Relaxed surfaces of InAlBi2 (I-42d)

Miller indices refer to the conventional cell with roughly a = 6.5 Å, c = 13.1 Å. A slab's termination, or an adsorbate's site, needn't be the most stable one. Unless it was free, the lattice is the bulk crystal's, which may come from another functional.

A (110) slab (6 Al, 12 Bi and 6 In atoms), relaxed in PBEsol:
24
Lattice="7.9902 0 0 -2.6474 7.5388 0 0 0 26.1953" pbc="T T F"
Bi 2.682 6.732 6.922
Bi -0.149 2.798 7.092
In 2.358 4.03 7.94
Al 7.64 0.204 7.981
Al -1.192 3.666 9.484
In 1.469 7.471 9.465
Bi -1.259 6.436 9.624
Bi 4.184 2.824 9.83
Bi 0.142 2.854 11.776
Bi 2.696 6.463 11.93
Al 2.762 3.701 12.037
In -2.566 7.489 12.022
In -1.242 3.719 14.174
Al 1.439 7.47 14.158
Bi 4.02 2.694 14.265
Bi -1.181 6.624 14.419
Bi 2.86 6.593 16.365
Bi 0.065 2.666 16.572
In 2.793 3.702 16.73
Al -2.515 7.435 16.711
Al 6.316 3.973 18.214
In 3.682 0.261 18.255
Bi -1.472 6.567 19.103
Bi 4.005 2.962 19.273

A (102) slab (10 Al, 20 Bi and 10 In atoms), relaxed in PBEsol:
40
Lattice="6.5337 0 0 0 18.4594 0 0 0 23.8747" pbc="T T F"
Bi 4.828 2.462 6.945
Bi 4.916 6.923 7.04
Bi 4.678 16.135 7.048
Bi 4.759 11.371 7.151
In 6.134 0.045 7.866
Al 6.135 4.647 7.94
In 6.146 13.797 7.94
Al 6.142 9.169 8.012
In 3.478 2.315 9.529
Al 3.47 16.145 9.517
In 3.459 6.908 9.567
Bi 1.8 9.305 9.598
Al 3.451 11.521 9.562
Bi 1.94 13.838 9.631
Bi 1.679 4.606 9.694
Bi 1.826 18.369 9.697
Bi 5.003 16.263 11.829
Al 0.156 0.003 11.89
Bi 5.143 2.297 11.937
Bi 4.87 11.527 11.937
In 0.111 13.85 11.906
Al 0.156 4.591 11.985
Bi 5.003 6.79 12.046
In 0.111 9.203 11.969
Bi 1.826 4.685 14.178
Bi 1.94 9.215 14.244
Bi 1.679 18.448 14.181
In 3.478 2.279 14.346
Al 3.451 11.532 14.313
Bi 1.8 13.748 14.276
In 3.459 16.145 14.308
Al 3.47 6.908 14.357
In 6.146 9.257 15.935
Al 6.142 13.885 15.863
Al 6.135 18.406 15.935
In 6.134 4.549 16.009
Bi 4.759 11.682 16.724
Bi 4.678 6.918 16.826
Bi 4.916 16.131 16.834
Bi 4.828 2.132 16.93

A (101) slab (12 Al, 24 Bi and 12 In atoms), relaxed in PBEsol:
48
Lattice="6.5337 0 0 0 14.5836 0 0 0 31.9839" pbc="T T F"
Bi 5.479 13.083 7.55
Bi 1.241 0.359 8.497
Bi 4.833 7.94 8.505
In 6.186 10.525 8.711
In 1.77 3.487 9.411
Al 3.361 13.298 9.392
Bi 4.987 3.529 9.886
Al 6.182 6.039 9.967
Bi 2.083 10.952 10.197
Al 0.035 1.344 10.843
Al 3.481 8.656 10.799
Bi 1.848 6.528 11.51
Bi 4.834 13.956 11.635
In 0.122 11.748 12.243
In 3.509 4.227 12.345
Bi 1.576 2.132 13.038
Bi 4.924 9.491 12.999
In 0.145 7.305 13.756
In 3.288 14.55 13.979
Bi 5.024 5.082 14.667
Bi 1.636 12.281 14.677
Al 0.094 2.929 15.229
Al 3.367 10.194 15.176
Bi 1.908 7.984 15.948
Bi 5.175 0.732 16.036
Al 3.361 5.787 16.754
Al 0.1 13.106 16.808
Bi 1.758 3.634 17.317
Bi 4.903 11.018 17.307
In 0.021 8.749 18.005
In 3.412 1.411 18.228
Bi 4.843 6.584 18.946
Bi 1.657 13.808 18.984
In 0.242 4.489 19.639
In 3.389 11.551 19.741
Bi 1.567 9.344 20.349
Bi 5.115 2.188 20.474
Al 3.302 7.372 21.141
Al 0.214 0.06 21.185
Bi 5.35 12.348 21.787
Al 2.915 2.677 22.016
Bi 1.72 5.187 22.098
In 5.036 5.229 22.573
Al 0.095 10.001 22.591
In 2.919 12.774 23.273
Bi 1.566 0.776 23.479
Bi 4.508 8.357 23.487
Bi 2.212 10.216 24.434

A (100) slab (8 Al, 16 Bi and 8 In atoms), relaxed in PBEsol:
32
Lattice="6.5337 0 0 0 13.0381 0 0 0 27.5275" pbc="T T F"
Bi 1.817 8.258 8.564
Bi 4.862 4.597 8.708
In 6.362 0.065 8.829
Bi 4.408 11.059 8.793
Bi 1.956 1.937 8.924
Al 0.282 6.269 9.57
In 3.398 6.541 10.403
In 0.03 9.73 10.407
Al 6.489 3.18 10.481
Al 3.21 12.98 10.474
Bi 4.921 1.486 12.021
Bi 1.4 4.977 12.055
Bi 1.67 11.423 12.153
Bi 4.958 8.139 12.272
In 3.276 3.278 13.6
Al 3.241 9.771 13.675
Al 6.507 6.527 13.853
In 0.009 13.02 13.927
Bi 1.692 8.159 15.255
Bi 4.937 4.875 15.375
Bi 1.654 1.774 15.506
Bi 4.666 11.321 15.473
Al 3.222 0.079 17.046
Al 6.477 3.317 17.054
In 3.296 6.568 17.12
In 0.132 9.756 17.124
Al 3.549 10.029 17.957
Bi 5.222 1.322 18.604
In 3.096 3.195 18.699
Bi 1.142 5.239 18.735
Bi 1.595 11.7 18.819
Bi 5.084 8.039 18.963
